Relaxed surfaces of Y2SiF30As4 (C2/m)

Miller indices refer to the conventional cell with roughly a = 20.2 Å, b = 6.0 Å, c = 10.0 Å, beta = 126.6°. A slab's termination, or an adsorbate's site, needn't be the most stable one. Unless it was free, the lattice is the bulk crystal's, which may come from another functional.

A (001) slab (8 As, 60 F, 2 Si and 4 Y atoms), relaxed in r2SCAN:
74
Lattice="6.0136 0 0 3.0068 10.0972 0 0 0 32.5448" pbc="T T F"
F 3.007 2.398 7.684
F 1.746 4.539 7.933
F 4.268 4.539 7.933
As 3.007 3.733 8.723
F 1.703 2.797 9.691
F 4.311 2.797 9.691
F 4.772 6.868 9.703
F 7.256 6.868 9.703
F 3.007 4.789 10.069
F 6.014 4.989 10.754
As 6.014 6.8 10.839
Y 6.014 2.716 11.13
F 1.152 0.682 11.215
F 4.861 0.682 11.215
F 6.014 8.457 11.192
F 3.007 8.589 11.418
F 4.774 6.556 12.143
F 7.253 6.556 12.143
Si 3.007 10.075 12.23
F 1.77 3.542 12.377
F 4.244 3.542 12.377
F 6.014 1.454 13.075
F 3.007 1.616 13.264
F 4.168 9.376 13.257
F 7.86 9.376 13.257
Y 3.007 7.391 13.434
As 3.007 3.261 13.67
F 3.007 5.072 13.803
F 6.014 5.047 14.376
F 1.77 3.151 14.806
F 4.243 3.151 14.806
F 4.795 7.093 14.776
F 7.232 7.093 14.776
As 6.014 6.117 15.7
F 3.007 8.618 15.707
F 1.263 0.614 16.023
F 4.751 0.614 16.023
F 4.751 5.353 16.522
F 7.276 5.353 16.522
F 6.014 7.446 16.838
As 3.007 9.948 16.845
F 1.77 2.817 17.739
F 4.243 2.817 17.739
F 4.225 8.971 17.769
F 7.802 8.971 17.769
F 6.014 0.921 18.168
F 3.007 0.896 18.742
As 3.007 2.707 18.875
Y 6.014 8.673 19.111
F 3.007 4.352 19.281
F 4.853 6.689 19.288
F 7.174 6.689 19.288
F 6.014 4.513 19.469
F 1.77 2.426 20.168
F 4.244 2.426 20.168
Si 6.014 5.99 20.314
F 4.246 9.508 20.401
F 7.781 9.508 20.401
F 6.014 7.476 21.126
F 4.861 5.285 21.33
F 7.166 5.285 21.33
Y 6.014 3.251 21.415
F 3.007 7.608 21.353
As 3.007 9.264 21.706
F 6.014 0.979 21.791
F 3.007 1.178 22.476
F 4.249 9.197 22.841
F 7.779 9.197 22.841
F 1.703 3.171 22.853
F 4.311 3.171 22.853
As 3.007 2.234 23.822
F 1.746 1.428 24.612
F 4.268 1.428 24.612
F 3.007 3.569 24.861

A (20-1) slab (8 As, 60 F, 2 Si and 4 Y atoms), relaxed in r2SCAN:
74
Lattice="6.0136 0 0 -3.0068 9.0443 0 0 0 34.6864" pbc="T T F"
F 0 3.043 7.78
F -1.259 5.037 8.593
F 1.259 5.037 8.593
As 0 4.05 9.142
F 0 0.016 9.193
F 1.317 2.867 9.805
F 4.696 2.867 9.805
F -1.751 7.384 10.564
F 1.751 7.384 10.564
F 0 4.691 10.719
As 3.007 8.494 10.791
Y 3.007 2.241 11.127
F 1.258 0.714 11.174
F 4.756 0.714 11.174
F 3.007 4.584 11.225
F 3.007 8.21 12.535
F 1.844 3.325 12.781
F 4.17 3.325 12.781
Si 3.007 4.561 12.904
F -1.841 5.787 13.044
F 1.841 5.787 13.044
F 3.007 0.851 13.092
F -1.219 8.231 14.344
F 1.219 8.231 14.344
F 3.007 4.54 14.599
Y 3.007 6.884 14.69
As 3.007 0.436 14.813
F 0 4.44 14.764
F 1.748 1.521 15.108
F 4.265 1.521 15.108
F -1.239 6.139 16.038
F 1.239 6.139 16.038
As 0 4.867 16.402
F 0 8.784 16.361
F 3.007 8.237 16.618
F -1.234 3.81 16.844
F 1.234 3.81 16.844
F 1.234 0.978 17.842
F 4.779 0.978 17.842
F 0 5.595 18.068
F 3.007 5.048 18.325
As 3.007 8.965 18.284
F -1.768 7.694 18.648
F 1.768 7.694 18.648
F 1.748 3.267 19.578
F 4.265 3.267 19.578
F 0 0.348 19.922
As 3.007 4.352 19.873
Y 0 6.948 19.996
F 3.007 0.248 20.087
F -1.788 5.601 20.343
F 1.788 5.601 20.343
F 3.007 3.937 21.595
F -1.166 8.046 21.642
F 1.166 8.046 21.642
Si 3.007 0.227 21.782
F 1.844 1.463 21.906
F 4.17 1.463 21.906
F 0 5.623 22.152
F 3.007 0.204 23.462
F -1.258 4.074 23.513
F 1.258 4.074 23.513
Y 3.007 2.547 23.559
As 0 5.339 23.895
F 0 0.097 23.967
F -1.256 6.448 24.122
F 1.256 6.448 24.122
F 1.317 1.921 24.881
F 4.696 1.921 24.881
As 0 0.738 25.544
F 0 4.772 25.493
F -1.747 8.795 26.093
F 1.747 8.795 26.093
F 0 1.745 26.907

A (31-1) slab (12 As, 90 F, 3 Si and 6 Y atoms), relaxed in r2SCAN with the first 37 atoms held:
111
Lattice="9.531 0 0 -2.31 11.4533 0 0 0 27.6761" pbc="T T F"
Y 3.146 6.916 12.126
F -0.894 6.267 12.244
F 0.571 10.877 12.529
F 3.449 2.255 12.607
F 4.522 8.718 12.577
F 6.132 11.193 12.735
F 3.313 4.68 12.801
F 5.366 6.576 12.799
F 8.211 2.222 12.942
F 5.525 3.605 12.897
F 0.398 4.202 12.855
F 0.897 1.154 13.028
F 1.778 8.856 13.081
F 1.315 6.385 13.331
F 6.857 8.474 13.373
As -0.268 5.554 13.642
F 2.807 11.046 13.553
As 4.13 3.423 13.82
Si 5.324 7.913 13.838
As 8.828 0.95 13.856
As 1.385 10.272 14.034
F 7.841 4.78 14.123
F 3.791 7.353 14.303
F -0.199 9.441 14.345
F 2.53 3.219 14.649
F -0.662 6.971 14.595
F 4.746 2.151 14.734
F 3.029 0.171 14.822
F 7.432 0.769 14.779
F 4.516 4.633 14.941
F 5.281 9.25 14.877
F -2.196 11.146 14.875
F -0.022 2.119 15.069
F 0.546 4.949 15.147
F 6.125 7.108 15.099
F 2.01 9.56 15.432
Y 7.502 8.911 15.55
F 1.561 9.101 5.231
F 2.46 7.451 6.719
As 1.98 9.068 6.856
F 1.756 10.738 6.973
F 3.596 9.362 7.491
F -1.093 11.241 7.802
F 0.802 8.73 7.986
F 5.468 1.389 8.231
F 0.837 3.365 8.201
F 6.038 11.088 8.321
F 5.573 4.793 8.425
F 5.099 7.205 8.405
F 0.742 5.891 8.461
F 7.352 9.206 8.639
F 2.859 4.632 8.74
F 7.433 6.413 8.66
Si -1.984 10.826 9.06
As 1.276 4.545 9.342
Y 5.049 9.236 9.401
As 6.008 6.023 9.487
F 3.769 11.031 9.74
F 0.376 0.961 9.759
F 7.303 1.84 9.827
As 5.685 1.368 9.912
F 3.931 0.7 9.998
F 4.985 2.898 10.149
F -0.615 10.55 10.076
F -0.171 4.369 10.204
F 4.477 5.871 10.399
F 3.346 8.283 10.398
F 1.935 3.161 10.459
F 6.201 7.55 10.467
F 6.573 10.379 10.473
F 6.768 5.085 10.657
F 1.826 5.685 10.697
Y 2.123 1.076 11.126
F 5.76 1.064 11.584
F 7.198 3.309 16.092
Y 1.304 3.298 16.55
F -0.709 10.141 16.979
F 3.88 10.742 17.019
F 1.492 1.212 17.217
F 4.075 5.448 17.203
F 4.447 8.276 17.21
F 7.301 7.543 17.278
F 6.171 9.955 17.277
F 3.598 0.004 17.472
F 7.973 1.475 17.527
F 1.732 5.276 17.6
F -0.504 3.674 17.678
F 5.655 2.533 17.849
As 7.273 3.005 17.764
F 3.051 3.412 17.917
F 6.879 4.795 17.936
As 4.639 9.804 18.189
Y 5.599 6.59 18.275
As -0.159 11.282 18.334
Si 3.101 5 18.616
F -1.742 11.194 18.936
F 3.296 6.62 19.037
F 3.215 9.413 19.016
F 0.375 9.935 19.215
F 5.549 8.621 19.272
F 5.075 11.033 19.252
F 7.49 2.984 19.445
F 4.61 4.738 19.355
F 2.59 1.008 19.475
F 0.315 7.096 19.69
F 2.21 4.586 19.874
F 7.051 6.464 20.185
F -0.639 5.089 20.703
As -0.863 6.758 20.82
F -1.343 8.375 20.957
F -0.445 6.726 22.445

A (11-2) slab (12 As, 90 F, 3 Si and 6 Y atoms), relaxed in r2SCAN with the first 39 atoms held:
111
Lattice="10.5354 0 0 -1.3837 12.6985 0 0 0 26.3506" pbc="T T F"
F 4.558 10.272 11.302
F 1.494 10.667 11.397
F 3.534 2.215 11.728
F 6.475 5.05 11.79
F 8.154 12.642 11.803
F 8.841 5.732 11.925
F 0.288 7.293 12.03
F 2.595 8.011 12.078
F 1.424 0.187 12.278
F 6.749 10.195 12.41
Y 7.958 1.354 12.734
F 8.167 3.597 12.84
F 5.267 12.112 12.81
F 5.721 2.064 12.918
F 1.956 5.776 13.027
As 5.168 10.313 13.009
As 7.57 5.298 13.052
F 4.913 8.653 13.123
F -1.048 11.035 13.138
Si 0 0 13.175
F 10.199 1.664 13.212
F 4.239 4.046 13.228
As 3.984 2.386 13.342
F 7.196 6.922 13.323
As 1.581 7.401 13.299
F 3.431 10.635 13.432
F 3.885 0.586 13.541
F 0.985 9.102 13.511
Y 1.194 11.345 13.617
F 2.403 2.504 13.941
F 7.728 12.511 14.073
F 6.557 4.688 14.273
F 8.863 5.406 14.321
F 0.311 6.967 14.426
F 0.998 0.057 14.547
F 2.677 7.648 14.561
F 5.617 10.484 14.622
F 7.658 2.032 14.954
F 4.594 2.427 15.049
F 2.481 5.919 6.807
F 3.376 8.106 7.622
F 4.83 0.567 8.077
F 0.645 3.293 8.099
F 4.641 6.025 8.054
F 6.323 8.153 8.134
F 0.398 10.335 8.102
F 7.275 0.915 8.197
As 3.023 6.454 8.309
F 8.77 3.304 8.49
F 8.786 8.392 8.568
F 1.306 6.99 8.651
F 4.956 11.501 8.948
F 10.109 1.204 9.003
F 2.673 5.078 9.224
As 6.011 0.66 9.291
Y 4.653 9.352 9.254
F 2.526 10.131 9.296
As 10.149 2.851 9.38
F 7.736 6.546 9.431
Si 7.372 8.211 9.477
F 6.981 9.839 9.541
F 1.207 12.245 9.487
F 5.755 2.298 9.652
As 0.818 10.628 9.713
F -0.353 4.778 9.84
F 3.478 7.355 9.801
Y -0.593 6.881 10.022
F 0.572 8.895 10.078
F -0.747 10.922 10.277
F 5.987 7.937 10.433
F 4.95 0.081 10.503
F 0.905 2.759 10.482
F 7.273 0.608 10.609
F 9.054 2.617 10.777
F 8.366 8.286 10.857
F 0.786 4.412 15.494
F 0.098 10.081 15.574
F 1.879 12.09 15.742
F 4.202 12.617 15.848
F 3.165 4.762 15.917
F 8.247 9.94 15.868
F 9.898 1.776 16.073
F 8.58 3.804 16.273
Y 9.745 5.818 16.329
F 5.674 5.343 16.55
F 9.504 7.921 16.511
As 8.334 2.071 16.637
F 3.397 10.4 16.699
F 2.17 2.86 16.81
F 7.945 0.454 16.863
Si 1.78 4.487 16.874
F 1.416 6.152 16.92
As -0.997 9.847 16.97
F 6.626 2.567 17.055
Y 4.498 3.346 17.097
F 6.478 7.621 17.127
As 3.14 12.038 17.059
F -0.957 11.495 17.348
F 4.196 1.198 17.403
F 7.846 5.708 17.7
F 0.366 4.307 17.783
F 0.381 9.395 17.861
As 6.129 6.244 18.042
F 8.754 2.364 18.249
F 2.829 4.545 18.216
F 1.877 11.784 18.154
F 4.511 6.674 18.297
F 8.507 9.406 18.252
F 4.322 12.132 18.273
F 5.776 4.592 18.729
F 6.67 6.78 19.544

A (10-1) slab (12 As, 90 F, 3 Si and 6 Y atoms), relaxed in r2SCAN:
111
Lattice="6.0136 0 0 0 16.3449 0 0 0 32.8593" pbc="T T F"
F 1.747 15.679 7.597
F 4.266 15.679 7.597
F 3.007 13.557 7.982
As 3.007 15.139 8.588
F 3.007 5.651 8.717
F 3.007 0.182 9.576
F 1.688 14.499 9.784
F 4.326 14.499 9.784
F 0 0.39 10.03
F 1.747 7.374 10.013
F 4.267 7.374 10.013
As 3.007 6.277 10.288
F 1.702 4.982 10.652
F 4.312 4.982 10.652
F 1.155 2.394 10.925
F 4.859 2.394 10.925
F 3.007 11.804 10.857
Y 0 14.718 11.233
Si 0 1.282 11.453
Y 0 4.193 11.858
F 1.164 0.171 12.019
F 4.849 0.171 12.019
F 3.007 6.507 11.983
F 1.754 13.483 12.125
F 4.26 13.483 12.125
As 3.007 12.22 12.501
F 0 6.308 12.71
F 1.243 8.445 12.696
F 4.771 8.445 12.696
F 0 2.146 12.923
F 1.749 11.169 12.922
F 4.264 11.169 12.922
F 3.007 2.169 13.178
F 1.772 4.284 13.363
F 4.242 4.284 13.363
As 0 7.851 13.662
F 0 14.61 13.658
F 3.007 12.926 14.118
As 3.007 3.399 14.343
F 1.235 7.004 14.689
F 4.778 7.004 14.689
F 0 9.135 14.764
F 3.007 9.11 15.005
F 1.26 16.261 14.989
F 4.754 16.261 14.989
F 1.771 2.739 15.277
F 4.242 2.739 15.277
As 0 15.191 15.329
F 3.007 4.902 15.368
F 1.216 13.886 15.619
F 4.798 13.886 15.619
F 0 4.591 15.852
F 1.844 11.123 15.866
F 4.169 11.123 15.866
Y 3.007 7.094 16.213
Si 3.007 10.022 16.43
Y 3.007 12.95 16.646
F 1.844 8.921 16.994
F 4.169 8.921 16.994
F 0 15.453 17.008
F 1.216 6.159 17.24
F 4.798 6.159 17.24
As 0 4.854 17.53
F 3.007 15.142 17.492
F 1.771 0.96 17.582
F 4.242 0.96 17.582
F 1.26 3.783 17.871
F 4.754 3.783 17.871
F 3.007 10.934 17.854
F 0 10.91 18.095
F 1.235 13.04 18.17
F 4.778 13.04 18.17
As 3.007 0.3 18.517
F 3.007 7.118 18.742
F 0 5.435 19.201
As 0 12.193 19.198
F 1.772 15.76 19.496
F 4.242 15.76 19.496
F 3.007 1.531 19.681
F 0 1.554 19.936
F 1.749 8.876 19.938
F 4.264 8.876 19.938
F 0 13.736 20.15
F 1.243 11.599 20.164
F 4.771 11.599 20.164
As 3.007 7.824 20.358
F 1.754 6.561 20.734
F 4.26 6.561 20.734
F 1.164 3.529 20.841
F 4.849 3.529 20.841
F 3.007 13.537 20.876
Y 0 15.852 21.001
Si 0 2.417 21.407
Y 0 5.326 21.627
F 1.155 1.305 21.934
F 4.859 1.305 21.934
F 3.007 8.24 22.002
F 1.702 15.062 22.207
F 4.312 15.062 22.207
As 3.007 13.767 22.571
F 0 3.31 22.83
F 1.747 12.67 22.846
F 4.267 12.67 22.846
F 1.688 5.545 23.075
F 4.326 5.545 23.075
F 3.007 3.517 23.284
F 3.007 14.393 24.142
As 3.007 4.905 24.271
F 3.007 6.487 24.877
F 1.747 4.365 25.262
F 4.266 4.365 25.262

A (100) slab (8 As, 60 F, 2 Si and 4 Y atoms), relaxed in r2SCAN with the first 50 atoms held:
74
Lattice="6.0136 0 0 0 10.0176 0 0 0 36.1396" pbc="T T F"
F 1.16 9.608 12.845
F 4.854 9.608 12.845
F 1.772 3.909 12.979
F 4.241 3.909 12.979
F 0 1.538 13.305
F 3.007 1.759 13.312
Si 0 0 14.015
F 3.007 8.259 14.717
F 0 8.479 14.724
F 1.772 6.109 15.05
F 4.241 6.109 15.05
F 1.16 0.409 15.185
F 4.854 0.409 15.185
F 1.263 3.405 15.76
F 4.751 3.405 15.76
As 3.007 6.964 15.81
F 0 5.305 16.808
F 1.765 7.845 16.796
F 4.248 7.845 16.796
As 0 3.606 16.864
Y 0 9.379 16.889
F 0 1.895 17.246
F 3.007 5.785 17.192
F 1.787 0.25 17.939
F 4.227 0.25 17.939
F 1.22 3.753 18.2
F 4.794 3.753 18.2
F 3.007 2.108 18.894
F 0 8.235 18.947
As 3.007 0.397 19.275
Y 3.007 4.641 19.25
F 1.241 6.176 19.344
F 4.772 6.176 19.344
F 3.007 8.716 19.332
As 0 7.056 20.329
F 1.744 0.598 20.379
F 4.269 0.598 20.379
F 1.847 3.594 20.955
F 4.167 3.594 20.955
F 1.235 7.912 21.09
F 4.779 7.912 21.09
F 3.007 5.541 21.416
F 0 5.762 21.423
Si 3.007 4.003 22.125
F 0 2.244 22.827
F 3.007 2.465 22.834
F 1.235 0.094 23.16
F 4.779 0.094 23.16
F 1.847 4.412 23.295
F 4.167 4.412 23.295
F 1.749 9.357 7.62
F 4.264 9.357 7.62
F 3.007 1.197 8.696
As 3.007 9.509 8.746
F 3.007 7.877 9.194
F 1.677 9.712 10.064
F 4.337 9.712 10.064
F 3.007 4.08 10.835
Y 0 0.68 11.198
F 1.716 2.091 11.249
F 4.298 2.091 11.249
As 3.007 3.067 12.2
As 0 0.936 23.94
F 1.291 1.912 24.891
F 4.723 1.912 24.891
Y 3.007 3.323 24.942
F 0 9.94 25.305
F 1.33 4.309 26.076
F 4.684 4.309 26.076
F 0 6.143 26.946
F 0 2.806 27.443
As 0 4.512 27.394
F 1.257 4.664 28.52
F 4.756 4.664 28.52

A (11-2) slab (12 As, 90 F, 3 Si and 6 Y atoms), relaxed in r2SCAN with the first 39 atoms held:
111
Lattice="10.5354 0 0 -1.3837 12.6985 0 0 0 27.6165" pbc="T T F"
F 9.374 6.491 11.935
F 6.31 6.886 12.03
F 0.756 1.269 12.423
F 2.434 8.861 12.436
F 6.967 11.133 12.361
F 3.122 1.951 12.558
F 5.105 3.512 12.663
F 7.411 4.23 12.711
F 4.857 9.105 12.911
F 1.03 6.414 13.043
F -0.452 8.331 13.443
Y 0.855 10.272 13.367
F 1.064 12.515 13.472
As -0.551 6.532 13.642
F 9.153 10.981 13.551
As 1.851 1.517 13.684
F 6.772 1.995 13.66
F 9.729 4.872 13.756
F 3.769 7.254 13.771
Si 3.433 8.918 13.808
F 3.097 10.581 13.845
F 9.055 0.265 13.861
As 6.398 3.62 13.932
F 1.477 3.141 13.956
As 7.416 11.303 13.975
F 5.801 5.321 14.144
F 8.247 6.854 14.065
F 7.318 9.504 14.174
Y 6.01 7.564 14.25
F 5.836 11.421 14.574
F 2.008 8.731 14.706
F 0.838 0.907 14.906
F 3.144 1.625 14.954
F 5.127 3.186 15.059
F 7.493 3.867 15.194
F 4.431 8.974 15.18
F -0.102 6.703 15.255
F 0.555 10.949 15.587
F 8.026 11.345 15.682
F 7.897 2.812 7.464
F 9.305 6.138 7.739
F 2.961 12.058 8.406
F 6.622 0.989 8.565
F 8.489 9.487 8.585
F 5.768 3.278 8.681
F 0.745 4.221 8.686
F 5.317 6.721 8.691
F 0.337 10.216 8.921
As 7.36 2.47 9.023
F 3.174 4.56 9.139
F 8.756 1.71 9.589
F 8.012 4.042 9.579
Y 9.63 5.808 9.627
F -0.387 8.071 9.793
F 7.437 6.628 9.93
As -1.001 9.765 9.883
F 3.601 10.236 9.865
Si 1.709 4.378 10.031
F 1.39 6.033 10.004
As 3.333 11.888 10.019
F 2.16 2.722 10.074
F 9.084 11.386 10.14
F 4.336 0.941 10.168
F 5.974 8.597 10.229
As 5.732 6.93 10.314
Y 4.363 3.236 10.573
F 5.589 5.135 10.559
F 6.591 2.353 10.653
F 4.8 12.178 10.743
F 4.134 7.065 10.872
F 0.334 4.172 10.969
F 8.451 9.193 11.076
F 2.117 11.67 11.165
F 0.194 9.966 11.327
F 2.725 4.536 11.417
F 5.523 0.601 16.2
F 6.671 7.869 16.29
F 4.748 6.165 16.451
F 8.95 8.642 16.541
F 7.915 0.965 16.648
F 2.731 10.77 16.744
F 2.065 5.657 16.874
Y 3.886 1.901 17.043
F 1.658 2.783 16.964
F 2.66 0.002 17.058
As 1.134 10.906 17.303
F 3.913 4.195 17.448
F 0.891 9.239 17.387
F 6.089 2.415 17.543
F 8.316 6.449 17.477
Si 6.54 0.759 17.586
As 3.533 5.947 17.597
F 5.475 11.802 17.613
As 7.866 8.07 17.733
F -0.572 11.207 17.686
F 3.264 7.599 17.752
F 7.252 9.764 17.824
F 0.237 1.095 18.038
F 10.028 3.427 18.027
Y 7.771 12.028 17.989
F 5.075 0.577 18.477
As 0.889 2.667 18.594
F 6.528 7.619 18.696
F 7.504 0.916 18.931
F 2.481 1.859 18.935
F 1.548 11.114 18.925
F 8.911 8.348 19.032
F 1.627 4.147 19.051
F 3.904 5.778 19.211
F 8.096 11.697 19.878
F 0.352 2.325 20.153
